Relaxed structures from a DFT study of these cases:
- the reaction Zr* + pyridine(g) → Zr(py)* (py = pyridine) at a top Zr atom (originally bonded to already come out onto the surface, 6.4 Å from its site, and has 6 F) on fluorinated monoclinic ZrO2(-111), with 18.0 F per nm²
- the reaction Zr(py)* + 4 F* → Zr vacancy + ZrF4(py)(g) (py = pyridine) at a top Zr atom (originally bonded to already come out onto the surface, 6.4 Å from its site, and has 6 F) on fluorinated monoclinic ZrO2(-111), with 18.0 F per nm²
- the reaction Zr* + 4 F* → Zr vacancy + ZrF4(g) at a top Zr atom (originally bonded to already come out onto the surface, 6.4 Å from its site, and has 6 F) on fluorinated monoclinic ZrO2(-111), with 18.0 F per nm²
- the reaction Zr* + 4 F* + pyridine(g) → Zr vacancy + ZrF4(py)(g) (py = pyridine) at a top Zr atom (originally bonded to already come out onto the surface, 6.4 Å from its site, and has 6 F) on fluorinated monoclinic ZrO2(-111), with 18.0 F per nm²
- a top Zr atom (originally bonded to already come out onto the surface, 6.4 Å from its site, and has 6 F) carrying 1 py (py = pyridine) on fluorinated monoclinic ZrO2(-111), with 18.0 F per nm²

They can include metastable forms and reference structures, such as a clean host or a free molecule. Learned potentials proposed many of the starting structures, and made any amorphous part.

A slab (C5F48H5NO48Zr36), relaxed in r2SCAN+rVV10 with the first 48 atoms held:
143
Lattice="11.9703 0 0 -4.9808 11.1149 0 0 0 30" pbc="T T F"
F 9.416 1.998 6.005
F 3.769 5.708 6.004
F -1.879 9.416 6
F 6.556 1.361 6.582
F 0.907 5.067 6.582
F 7.224 8.771 6.582
F 2.499 2.951 6.812
F 8.819 6.657 6.812
F 3.168 10.36 6.813
F -0.054 2.424 6.918
F 6.268 6.127 6.92
F 0.618 9.832 6.919
F 1.662 0.015 7.116
F 7.983 3.722 7.116
F 2.332 7.427 7.116
F 10.669 0.321 7.457
F 5.018 4.027 7.457
F -0.633 7.733 7.457
Zr 9.733 2.516 7.792
Zr 4.082 6.221 7.793
Zr -1.568 9.925 7.79
O 4.276 0.652 7.855
O -1.375 4.358 7.854
O 4.945 8.062 7.856
Zr 6.382 0.217 8.083
Zr 0.73 3.923 8.081
Zr 7.05 7.628 8.082
Zr 3.832 2.529 8.253
Zr -1.818 6.235 8.253
Zr 4.502 9.94 8.254
F 8.421 0.907 8.529
F 2.77 4.612 8.528
F -2.88 8.319 8.529
Zr 0.496 0.382 8.725
Zr 6.815 4.087 8.724
Zr 1.165 7.793 8.724
F 1.828 2.098 8.913
F 8.149 5.802 8.914
F 2.499 9.507 8.915
O 5.924 2.207 8.965
O 0.273 5.912 8.964
O 6.593 9.617 8.966
O -0.662 2.122 9.224
O 5.658 5.827 9.225
O 0.008 9.533 9.225
O 8.57 3.279 9.473
O 2.92 6.984 9.473
O -2.73 10.69 9.473
O 3.836 2.947 10.22
O -1.801 6.654 10.198
O 4.526 10.406 10.187
O 6.65 0.259 10.549
O 1.015 3.922 10.548
O 7.339 7.625 10.523
O 0.236 0.312 10.813
O 6.551 4.003 10.826
O 0.889 7.702 10.839
Zr 6.2 9.427 11.12
Zr 5.537 2.051 11.18
Zr -0.07 5.724 11.151
O 4.923 7.86 11.232
Zr -0.269 2.356 11.275
O -1.394 4.158 11.327
O 4.243 0.457 11.352
Zr 6.036 6.068 11.352
Zr 0.406 9.773 11.35
Zr 8.611 3.548 11.493
Zr 2.962 7.251 11.547
Zr -2.68 10.959 11.511
O 9.748 1.754 11.591
O 4.09 5.435 11.584
O -1.575 9.15 11.607
Zr -2.873 7.556 11.748
Zr 8.434 0.173 11.768
Zr 2.812 3.871 11.846
O 2.461 9.33 12.015
O 1.771 1.864 12.123
O 8.088 5.574 12.104
O -3.981 9.397 12.302
O 7.351 2.016 12.381
O 1.699 5.677 12.353
O 4.504 2.922 12.738
O -1.188 6.627 12.664
O 5.176 10.3 12.665
F -0.233 2.675 13.341
O 6.054 6.436 13.423
O 0.506 10.103 13.409
O 3.428 7.594 13.591
F 8.916 3.77 13.664
O -2.318 11.072 13.812
O 8.114 0.023 13.888
O -3.268 7.45 13.898
O 2.381 3.708 13.977
F 0.844 7.568 13.966
O 0.221 0.128 14.238
Zr 1.455 1.762 14.227
Zr 7.678 5.498 14.226
Zr 2.256 9.224 14.165
F -0.035 5.09 14.324
O 6.527 3.821 14.475
Zr -3.549 9.451 14.491
F 5.599 1.382 14.614
Zr -1.193 6.95 14.643
Zr 5.252 10.906 14.64
Zr 7.737 2.065 14.738
F 6.339 8.832 14.738
Zr 4.507 3.444 14.81
O 9.779 1.687 14.942
Zr 1.871 5.682 14.852
O 4.021 5.378 15.01
O -1.52 8.925 15.006
Zr 4.863 7.204 15.147
Zr -0.604 10.769 15.085
F 3.231 1.731 15.395
F 4.04 9.342 15.422
F 9.435 5.648 15.456
F 0.378 2.289 15.848
F 6.765 6.341 15.828
F 2.608 7.387 15.826
F 1.131 9.744 15.801
F 0.162 6.684 16.111
F 7.448 0.962 16.284
F 8.502 3.3 16.25
F 1.871 4.643 16.438
F -3.715 9.807 16.365
F 10.684 0.099 16.64
F 4.982 3.136 16.641
Zr 10.365 2.286 16.957
F 4.922 7.489 17.025
F -0.902 10.926 16.953
F -1.05 4.077 17.285
H 1.087 3.509 18.118
F 9.282 1.762 18.413
N 0.115 1.722 18.453
C 1.181 2.532 18.569
H 6.274 11.002 18.91
C 0.168 0.502 19.011
C 2.348 2.133 19.195
H 3.19 2.811 19.237
C 1.299 0.037 19.658
C 2.416 0.856 19.733
H -3.676 10.153 20.071
H 3.327 0.505 20.203

A slab (C5F48H5NO48Zr36), relaxed in r2SCAN+rVV10 with the first 48 atoms held:
143
Lattice="11.9703 0 0 -4.9808 11.1149 0 0 0 30" pbc="T T F"
F 9.416 1.998 6.005
F 3.769 5.708 6.004
F -1.879 9.416 6
F 6.556 1.361 6.582
F 0.907 5.067 6.582
F 7.224 8.771 6.582
F 2.499 2.951 6.812
F 8.819 6.657 6.812
F 3.168 10.36 6.813
F -0.054 2.424 6.918
F 6.268 6.127 6.92
F 0.618 9.832 6.919
F 1.662 0.015 7.116
F 7.983 3.722 7.116
F 2.332 7.427 7.116
F 10.669 0.321 7.457
F 5.018 4.027 7.457
F -0.633 7.733 7.457
Zr 9.733 2.516 7.792
Zr 4.082 6.221 7.793
Zr -1.568 9.925 7.79
O 4.276 0.652 7.855
O -1.375 4.358 7.854
O 4.945 8.062 7.856
Zr 6.382 0.217 8.083
Zr 0.73 3.923 8.081
Zr 7.05 7.628 8.082
Zr 3.832 2.529 8.253
Zr -1.818 6.235 8.253
Zr 4.502 9.94 8.254
F 8.421 0.907 8.529
F 2.77 4.612 8.528
F -2.88 8.319 8.529
Zr 0.496 0.382 8.725
Zr 6.815 4.087 8.724
Zr 1.165 7.793 8.724
F 1.828 2.098 8.913
F 8.149 5.802 8.914
F 2.499 9.507 8.915
O 5.924 2.207 8.965
O 0.273 5.912 8.964
O 6.593 9.617 8.966
O -0.662 2.122 9.224
O 5.658 5.827 9.225
O 0.008 9.533 9.225
O 8.57 3.279 9.473
O 2.92 6.984 9.473
O -2.73 10.69 9.473
O 3.828 2.943 10.207
O -1.817 6.655 10.201
O 4.526 10.384 10.204
O 6.654 0.233 10.504
O 0.976 3.878 10.505
O 7.348 7.653 10.54
O 0.239 0.302 10.833
O 6.553 3.997 10.83
O 0.877 7.729 10.831
Zr 5.558 2.013 11.086
Zr -0.086 5.715 11.122
Zr 6.217 9.424 11.139
O 4.243 0.472 11.321
Zr -0.29 2.343 11.289
Zr 6.026 6.061 11.335
O 4.941 7.86 11.278
O -1.393 4.138 11.372
Zr 0.386 9.774 11.358
O 4.08 5.427 11.538
Zr 2.944 7.231 11.541
Zr -2.68 10.964 11.539
O 9.72 1.739 11.605
Zr 8.608 3.56 11.558
O -1.582 9.148 11.598
Zr 8.435 0.146 11.767
Zr 2.757 3.906 11.795
Zr -2.874 7.561 11.777
O 2.44 9.333 12.04
O 8.065 5.619 12.085
O 1.76 1.892 12.154
O 1.685 5.673 12.154
O 7.288 1.945 12.338
O -3.981 9.399 12.392
O 4.575 2.991 12.666
O -1.187 6.592 12.675
O 5.188 10.344 12.688
F -0.266 2.522 13.41
O 0.466 10.145 13.433
O 5.927 6.178 13.451
O 3.47 7.58 13.578
O 8.749 3.699 13.686
O -2.288 11.094 13.693
O 2.466 3.733 13.932
O -3.253 7.404 13.924
O 8.128 0.031 13.96
F 0.807 7.594 14.022
Zr 2.188 9.164 14.146
Zr 7.74 5.447 14.206
Zr 1.476 1.714 14.256
F 0.107 5.065 14.31
O 0.217 0.106 14.452
Zr 7.782 2.099 14.541
F 6.202 8.738 14.463
F 5.66 1.375 14.635
Zr 4.58 3.342 14.577
Zr -1.124 6.877 14.64
Zr -3.541 9.433 14.591
Zr 5.233 10.738 14.695
O 6.514 3.777 14.773
F 9.834 1.601 15.003
Zr 4.778 6.999 15.064
O -1.497 8.834 15.052
Zr -0.668 10.722 15.182
F 3.376 1.83 15.378
O 4.013 5.121 15.361
F 3.885 9.242 15.415
Zr 1.803 5.126 15.536
F -2.485 5.576 15.496
F 0.975 2.976 15.773
F 6.727 6.233 15.806
F 2.615 7.05 15.849
F 1.111 9.645 15.816
F -2.698 10.789 16.036
F 0.162 6.407 16.235
F 7.645 1.825 16.421
F 7.787 8.715 16.363
F 5.804 10.394 16.591
F 4.695 0.265 16.933
F 5.183 7.769 16.88
F 2.031 4.668 17.338
Zr 6.552 8.961 18.239
H -2.399 10.226 18.644
N -3.098 8.292 18.747
C -2.101 9.19 18.74
H -0.005 9.595 18.842
F -4.552 10.576 18.818
H 8.352 6.306 18.893
C -2.782 6.994 18.871
C -0.768 8.828 18.853
C -1.475 6.551 18.983
C -0.446 7.484 18.976
F 4.924 9.549 19.034
H -1.273 5.492 19.08
H 0.586 7.168 19.062
F 6.43 7.321 19.237

A slab (C5F48H5NO48Zr36), relaxed in r2SCAN+rVV10 with the first 48 atoms held:
143
Lattice="11.9703 0 0 -4.9808 11.1149 0 0 0 30" pbc="T T F"
F 9.416 1.998 6.005
F 3.769 5.708 6.004
F -1.879 9.416 6
F 6.556 1.361 6.582
F 0.907 5.067 6.582
F 7.224 8.771 6.582
F 2.499 2.951 6.812
F 8.819 6.657 6.812
F 3.168 10.36 6.813
F -0.054 2.424 6.918
F 6.268 6.127 6.92
F 0.618 9.832 6.919
F 1.662 0.015 7.116
F 7.983 3.722 7.116
F 2.332 7.427 7.116
F 10.669 0.321 7.457
F 5.018 4.027 7.457
F -0.633 7.733 7.457
Zr 9.733 2.516 7.792
Zr 4.082 6.221 7.793
Zr -1.568 9.925 7.79
O 4.276 0.652 7.855
O -1.375 4.358 7.854
O 4.945 8.062 7.856
Zr 6.382 0.217 8.083
Zr 0.73 3.923 8.081
Zr 7.05 7.628 8.082
Zr 3.832 2.529 8.253
Zr -1.818 6.235 8.253
Zr 4.502 9.94 8.254
F 8.421 0.907 8.529
F 2.77 4.612 8.528
F -2.88 8.319 8.529
Zr 0.496 0.382 8.725
Zr 6.815 4.087 8.724
Zr 1.165 7.793 8.724
F 1.828 2.098 8.913
F 8.149 5.802 8.914
F 2.499 9.507 8.915
O 5.924 2.207 8.965
O 0.273 5.912 8.964
O 6.593 9.617 8.966
O -0.662 2.122 9.224
O 5.658 5.827 9.225
O 0.008 9.533 9.225
O 8.57 3.279 9.473
O 2.92 6.984 9.473
O -2.73 10.69 9.473
O 3.827 2.943 10.207
O -1.818 6.654 10.202
O 4.527 10.383 10.204
O 6.655 0.233 10.504
O 0.975 3.877 10.504
O 7.35 7.653 10.54
O 0.239 0.301 10.834
O 6.553 3.997 10.83
O 0.877 7.729 10.83
Zr 5.555 2.013 11.086
Zr -0.088 5.716 11.121
Zr 6.222 9.422 11.137
O 4.243 0.472 11.322
Zr -0.291 2.342 11.289
Zr 6.026 6.061 11.335
O 4.943 7.861 11.278
O -1.394 4.137 11.377
Zr 0.385 9.773 11.357
O 4.079 5.426 11.534
Zr 2.944 7.229 11.539
Zr -2.681 10.962 11.544
O 9.718 1.738 11.603
Zr 8.607 3.561 11.559
O -1.583 9.148 11.597
Zr 8.433 0.146 11.763
Zr 2.755 3.906 11.795
Zr -2.874 7.562 11.783
O 2.443 9.33 12.036
O 8.065 5.62 12.088
O 1.758 1.893 12.155
O 1.684 5.673 12.153
O 7.287 1.945 12.337
O -3.983 9.398 12.398
O 4.574 2.995 12.665
O -1.185 6.593 12.675
O 5.195 10.343 12.69
F -0.271 2.504 13.412
O 5.923 6.178 13.448
O 0.467 10.138 13.428
O 3.47 7.575 13.577
O 8.743 3.698 13.687
O -2.289 11.098 13.695
O 2.461 3.733 13.934
O -3.251 7.403 13.93
O 8.13 0.029 13.954
F 0.811 7.584 14.029
Zr 2.188 9.159 14.14
Zr 7.737 5.45 14.21
Zr 1.478 1.712 14.259
F 0.107 5.061 14.314
O 0.219 0.1 14.49
Zr 7.778 2.098 14.538
F 6.205 8.742 14.496
F 5.658 1.374 14.619
Zr 4.579 3.344 14.576
Zr -1.124 6.872 14.642
Zr -3.531 9.429 14.618
Zr 5.23 10.738 14.684
O 6.514 3.774 14.785
F 9.832 1.599 14.999
O -1.485 8.829 15.05
Zr 4.776 6.997 15.066
Zr -0.658 10.725 15.186
F 3.377 1.837 15.383
O 4.012 5.121 15.359
F 3.887 9.237 15.408
Zr 1.8 5.124 15.541
F -2.485 5.569 15.49
F 0.968 2.973 15.775
F 6.708 6.242 15.794
F 1.12 9.644 15.812
F 2.612 7.045 15.851
F -2.66 10.784 16.041
F 0.152 6.398 16.249
F 7.646 1.788 16.416
F 7.816 8.725 16.391
F 5.734 10.416 16.629
F 4.727 0.279 16.924
F 5.151 7.756 16.904
F 2.062 4.644 17.334
Zr 6.474 9.027 18.223
F -4.252 10.48 18.427
F 7.221 7.298 18.602
F 4.742 9.368 18.986
H -3.217 9.944 20.324
N 6.907 9.076 20.572
H 5.083 8.219 20.984
C -3.886 9.496 21.048
C 6.026 8.528 21.417
C -3.547 9.383 22.386
H -2.583 9.74 22.725
C 6.29 8.38 22.767
C 7.512 8.813 23.262
H 5.546 7.932 23.413
H 7.749 8.709 24.314
